Relaxed structures from a DFT study of pyrrole adsorbed on amorphous SiO2 with 4.1 F per nm²

They can include metastable forms and reference structures, such as a clean host or a free molecule. Learned potentials proposed many of the starting structures, and made any amorphous part.

A slab (C4F6H11NO54Si29), relaxed in r2SCAN+rVV10 with the first 34 atoms held:
105
Lattice="12.0481 0 0 -0.1842 12.0409 0 0 0 31" pbc="T T F"
H 6.495 8.504 5
H 1.397 2.37 5.221
H 5.891 4.253 5.189
H 11.44 11.547 5.236
O 0.269 11.591 5.618
O 0.771 2.226 5.933
O 8.161 3.645 6.092
H 10.633 4.226 6.212
Si 6.606 3.958 6.436
Si 6.571 8.685 6.449
Si 0.771 0.764 6.654
O 7.192 10.182 6.744
H 2.94 4.14 6.884
Si 9.444 3.98 7.027
O 5.941 2.668 7.147
O 7.549 7.546 7.092
O 5.076 8.57 7.086
O 2.237 0.405 7.21
O 6.488 5.182 7.481
O 9.145 0.083 7.704
O 11.695 0.874 7.784
O 9.067 5.368 7.81
O 3.884 10.753 7.875
O 9.703 2.679 7.951
Si 7.654 6.183 7.968
Si 7.948 10.878 8
Si 3.326 0.06 8.346
Si 10.2 1.178 8.301
Si 4.285 9.267 8.312
O 8.806 9.659 8.647
O 2.967 8.441 8.835
O 6.863 11.426 9.101
O 5.329 9.28 9.562
O 2.308 11.819 9.685
Si 3.016 4.298 8.326
O 3.024 5.893 8.459
O 4.472 1.162 8.659
Si 5.359 2.515 8.659
O 4.383 3.746 8.99
O 1.803 3.583 9.13
O 7.305 6.459 9.518
Si 2.844 7.02 9.572
O 6.541 2.622 9.776
O 10.35 1.107 9.903
Si 9.181 9.486 10.224
O 1.401 6.767 10.27
O 11.742 3.291 10.547
O 10.656 10.033 10.51
O 4.123 7.037 10.585
Si 1.314 3.318 10.655
O 9.003 7.969 10.738
Si 7.101 11.502 10.709
O 9.048 3.193 10.752
Si 10.464 2.382 10.908
Si 4.965 8.398 10.921
Si 7.615 2.45 10.972
Si 7.663 7.085 10.954
Si 2.002 0.291 11.133
O 7.961 0.876 11.055
O 8.137 10.349 11.1
O 1.962 1.923 11.204
O 0.318 11.816 11.361
O 6.398 7.942 11.531
O 1.749 4.573 11.609
O 5.847 11.373 11.731
Si 1.216 6.111 11.754
Si 11.398 10.622 11.82
O 4.007 9.269 11.881
O 7.989 5.927 12.026
O 2.756 11.626 12.252
O 10.721 1.857 12.402
O 11.762 6.048 12.391
O 0.194 9.371 12.385
O 7.086 2.827 12.461
O 1.933 7.249 12.671
O 10.341 11.287 12.874
Si 3.356 10.291 12.961
H 4.651 4.81 13.21
Si 1.138 8.489 13.372
Si 5.894 11.401 13.373
Si 10.256 0.741 13.461
Si 8.566 5.69 13.501
F 9.179 4.241 13.585
Si 7.36 1.948 13.812
O 6.18 0.857 13.931
O 8.732 1.093 13.851
Si 11.331 6.47 13.913
O 9.733 6.722 13.902
O 2.261 9.529 13.882
F 7.117 10.539 13.857
O 4.546 10.752 13.943
C 4.09 5.292 13.995
H 5.33 6.977 14.251
O 0.09 7.789 14.404
H 2.405 3.992 14.512
F 7.394 5.821 14.531
N 4.476 6.505 14.494
C 2.955 4.906 14.671
F 11.132 0.885 14.755
F 11.632 5.282 14.895
F 7.271 2.911 15.04
C 3.621 6.897 15.487
C 2.66 5.922 15.618
H 3.773 7.821 16.02
H 1.842 5.932 16.319

A slab (C4F6H11NO54Si29), relaxed in r2SCAN+rVV10 with the first 34 atoms held:
105
Lattice="12.0481 0 0 -0.1842 12.0409 0 0 0 31" pbc="T T F"
H 6.495 8.504 5
H 1.397 2.37 5.221
H 5.891 4.253 5.189
H 11.44 11.547 5.236
O 0.269 11.591 5.618
O 0.771 2.226 5.933
O 8.161 3.645 6.092
H 10.633 4.226 6.212
Si 6.606 3.958 6.436
Si 6.571 8.685 6.449
Si 0.771 0.764 6.654
O 7.192 10.182 6.744
H 2.94 4.14 6.884
Si 9.444 3.98 7.027
O 5.941 2.668 7.147
O 7.549 7.546 7.092
O 5.076 8.57 7.086
O 2.237 0.405 7.21
O 6.488 5.182 7.481
O 9.145 0.083 7.704
O 11.695 0.874 7.784
O 9.067 5.368 7.81
O 3.884 10.753 7.875
O 9.703 2.679 7.951
Si 7.654 6.183 7.968
Si 7.948 10.878 8
Si 3.326 0.06 8.346
Si 10.2 1.178 8.301
Si 4.285 9.267 8.312
O 8.806 9.659 8.647
O 2.967 8.441 8.835
O 6.863 11.426 9.101
O 5.329 9.28 9.562
O 2.308 11.819 9.685
Si 3.009 4.297 8.328
O 3.004 5.891 8.474
O 4.472 1.163 8.66
Si 5.356 2.517 8.659
O 4.38 3.749 8.989
O 1.799 3.574 9.125
O 7.306 6.457 9.518
Si 2.839 7.025 9.582
O 6.534 2.624 9.784
O 10.35 1.109 9.903
Si 9.181 9.482 10.223
O 1.399 6.795 10.295
O 11.74 3.298 10.548
O 10.655 10.031 10.506
O 4.124 7.04 10.589
Si 1.313 3.319 10.655
O 9.005 7.965 10.736
Si 7.101 11.498 10.709
O 9.046 3.189 10.76
Si 10.467 2.383 10.909
Si 4.967 8.4 10.922
Si 7.617 2.445 10.971
Si 7.662 7.084 10.955
Si 1.997 0.291 11.131
O 7.96 0.872 11.057
O 8.14 10.347 11.1
O 1.954 1.919 11.189
O 0.317 11.81 11.357
O 6.402 7.95 11.523
O 1.753 4.581 11.593
O 5.848 11.369 11.731
Si 1.218 6.109 11.769
Si 11.397 10.618 11.815
O 4.006 9.27 11.882
O 7.983 5.926 12.027
O 2.749 11.627 12.255
O 10.73 1.853 12.4
O 11.763 6.049 12.406
O 0.191 9.362 12.377
O 7.08 2.817 12.466
O 1.94 7.237 12.702
O 10.347 11.281 12.876
H 5.075 3.669 12.979
Si 3.355 10.291 12.961
Si 1.131 8.491 13.368
Si 5.899 11.39 13.374
Si 10.273 0.738 13.461
Si 8.551 5.695 13.508
N 4.273 3.835 13.564
F 9.176 4.248 13.582
H 3.534 1.84 13.74
Si 7.377 1.936 13.821
H 4.478 5.941 13.825
O 6.196 0.847 13.931
O 8.75 1.09 13.854
Si 11.318 6.474 13.923
O 9.722 6.73 13.902
O 2.261 9.522 13.882
F 7.12 10.525 13.854
O 4.54 10.764 13.942
C 3.397 2.876 14
C 3.9 5.059 14.045
O 0.095 7.787 14.412
F 7.377 5.802 14.533
F 11.153 0.882 14.752
C 2.443 3.498 14.77
C 2.762 4.881 14.799
F 11.612 5.3 14.923
F 7.283 2.903 15.043
H 1.616 3.016 15.265
H 2.239 5.651 15.343

A slab (C4F6H11NO54Si29), relaxed in r2SCAN+rVV10 with the first 34 atoms held:
105
Lattice="12.0481 0 0 -0.1842 12.0409 0 0 0 31" pbc="T T F"
H 6.495 8.504 5
H 1.397 2.37 5.221
H 5.891 4.253 5.189
H 11.44 11.547 5.236
O 0.269 11.591 5.618
O 0.771 2.226 5.933
O 8.161 3.645 6.092
H 10.633 4.226 6.212
Si 6.606 3.958 6.436
Si 6.571 8.685 6.449
Si 0.771 0.764 6.654
O 7.192 10.182 6.744
H 2.94 4.14 6.884
Si 9.444 3.98 7.027
O 5.941 2.668 7.147
O 7.549 7.546 7.092
O 5.076 8.57 7.086
O 2.237 0.405 7.21
O 6.488 5.182 7.481
O 9.145 0.083 7.704
O 11.695 0.874 7.784
O 9.067 5.368 7.81
O 3.884 10.753 7.875
O 9.703 2.679 7.951
Si 7.654 6.183 7.968
Si 7.948 10.878 8
Si 3.326 0.06 8.346
Si 10.2 1.178 8.301
Si 4.285 9.267 8.312
O 8.806 9.659 8.647
O 2.967 8.441 8.835
O 6.863 11.426 9.101
O 5.329 9.28 9.562
O 2.308 11.819 9.685
Si 3.008 4.297 8.328
O 3.003 5.891 8.475
O 4.472 1.163 8.66
Si 5.355 2.517 8.659
O 4.38 3.749 8.989
O 1.798 3.573 9.124
O 7.306 6.456 9.519
Si 2.838 7.025 9.583
O 6.533 2.624 9.784
O 10.348 1.108 9.903
Si 9.18 9.482 10.224
O 1.4 6.795 10.297
O 11.74 3.296 10.548
O 10.655 10.03 10.507
O 4.124 7.04 10.589
Si 1.313 3.318 10.654
O 9.005 7.965 10.736
Si 7.101 11.498 10.709
O 9.046 3.19 10.759
Si 10.466 2.382 10.909
Si 4.968 8.4 10.922
Si 7.616 2.446 10.971
Si 7.662 7.084 10.956
Si 1.996 0.291 11.13
O 7.959 0.873 11.057
O 8.139 10.348 11.1
O 1.956 1.918 11.189
O 0.315 11.811 11.356
O 6.402 7.949 11.523
O 1.752 4.579 11.592
O 5.847 11.37 11.731
Si 1.218 6.108 11.77
Si 11.397 10.618 11.815
O 4.007 9.27 11.883
O 7.984 5.926 12.028
O 2.747 11.624 12.254
O 10.727 1.851 12.401
O 11.764 6.048 12.407
O 0.194 9.363 12.376
O 7.079 2.818 12.465
O 1.942 7.235 12.704
O 10.347 11.28 12.876
H 4.997 3.495 12.964
Si 3.355 10.29 12.962
Si 1.132 8.49 13.368
Si 5.896 11.394 13.374
Si 10.27 0.736 13.462
Si 8.551 5.694 13.509
N 4.217 3.718 13.559
F 9.176 4.247 13.583
H 4.516 5.823 13.726
H 3.4 1.765 13.833
Si 7.376 1.938 13.82
O 6.19 0.853 13.928
O 8.746 1.087 13.852
Si 11.319 6.473 13.924
O 9.723 6.729 13.903
O 2.263 9.52 13.883
F 7.119 10.533 13.855
O 4.539 10.767 13.942
C 3.906 4.976 13.995
C 3.311 2.816 14.052
O 0.095 7.788 14.411
F 7.378 5.804 14.534
F 11.148 0.881 14.754
C 2.401 3.51 14.813
C 2.779 4.878 14.779
F 11.615 5.301 14.924
F 7.284 2.903 15.043
H 1.565 3.084 15.344
H 2.301 5.691 15.301

A slab (C4F6H11NO54Si29), relaxed in r2SCAN+rVV10 with the first 34 atoms held:
105
Lattice="12.0481 0 0 -0.1842 12.0409 0 0 0 31" pbc="T T F"
H 6.495 8.504 5
H 1.397 2.37 5.221
H 5.891 4.253 5.189
H 11.44 11.547 5.236
O 0.269 11.591 5.618
O 0.771 2.226 5.933
O 8.161 3.645 6.092
H 10.633 4.226 6.212
Si 6.606 3.958 6.436
Si 6.571 8.685 6.449
Si 0.771 0.764 6.654
O 7.192 10.182 6.744
H 2.94 4.14 6.884
Si 9.444 3.98 7.027
O 5.941 2.668 7.147
O 7.549 7.546 7.092
O 5.076 8.57 7.086
O 2.237 0.405 7.21
O 6.488 5.182 7.481
O 9.145 0.083 7.704
O 11.695 0.874 7.784
O 9.067 5.368 7.81
O 3.884 10.753 7.875
O 9.703 2.679 7.951
Si 7.654 6.183 7.968
Si 7.948 10.878 8
Si 3.326 0.06 8.346
Si 10.2 1.178 8.301
Si 4.285 9.267 8.312
O 8.806 9.659 8.647
O 2.967 8.441 8.835
O 6.863 11.426 9.101
O 5.329 9.28 9.562
O 2.308 11.819 9.685
Si 3.008 4.302 8.328
O 2.999 5.895 8.48
O 4.471 1.164 8.659
Si 5.356 2.518 8.662
O 4.378 3.75 8.985
O 1.792 3.592 9.127
O 7.304 6.46 9.518
Si 2.839 7.028 9.589
O 6.528 2.62 9.793
O 10.347 1.107 9.903
Si 9.181 9.481 10.223
O 1.403 6.807 10.314
O 11.726 3.306 10.535
O 10.657 10.025 10.507
O 4.123 7.043 10.594
Si 1.298 3.324 10.65
O 9.003 7.965 10.737
Si 7.103 11.499 10.709
O 9.038 3.191 10.757
Si 10.458 2.387 10.901
Si 4.967 8.404 10.924
Si 7.608 2.446 10.985
Si 7.657 7.087 10.954
Si 1.998 0.295 11.127
O 7.961 0.872 11.059
O 8.146 10.351 11.1
O 1.937 1.919 11.169
O 0.32 11.807 11.356
O 6.403 7.958 11.523
O 1.718 4.578 11.61
O 5.853 11.364 11.736
Si 1.203 6.111 11.778
Si 11.407 10.61 11.811
O 3.998 9.276 11.877
O 7.976 5.928 12.027
O 2.746 11.635 12.258
O 10.735 1.854 12.39
O 11.743 6.071 12.413
O 0.211 9.35 12.356
O 7.105 2.806 12.488
O 1.939 7.208 12.741
O 10.369 11.274 12.886
Si 3.357 10.299 12.959
H 4.333 2.366 13.254
Si 1.138 8.491 13.369
Si 5.912 11.37 13.379
Si 10.293 0.737 13.454
Si 8.535 5.707 13.509
F 9.189 4.274 13.597
Si 7.397 1.925 13.834
C 3.623 2.944 13.821
F 7.12 10.479 13.845
O 8.781 1.084 13.875
Si 11.288 6.516 13.918
O 9.694 6.763 13.9
O 2.265 9.525 13.882
O 4.544 10.76 13.942
O 6.24 0.814 13.957
H 4.554 4.973 13.976
C 3.732 4.308 14.188
H 1.959 1.508 14.264
C 2.424 2.479 14.312
O 0.079 7.817 14.413
F 7.366 5.805 14.54
F 11.206 0.905 14.727
C 2.59 4.636 14.885
F 11.574 5.349 14.94
N 1.808 3.515 14.952
F 7.312 2.883 15.065
H 0.906 3.47 15.392
H 2.289 5.552 15.365
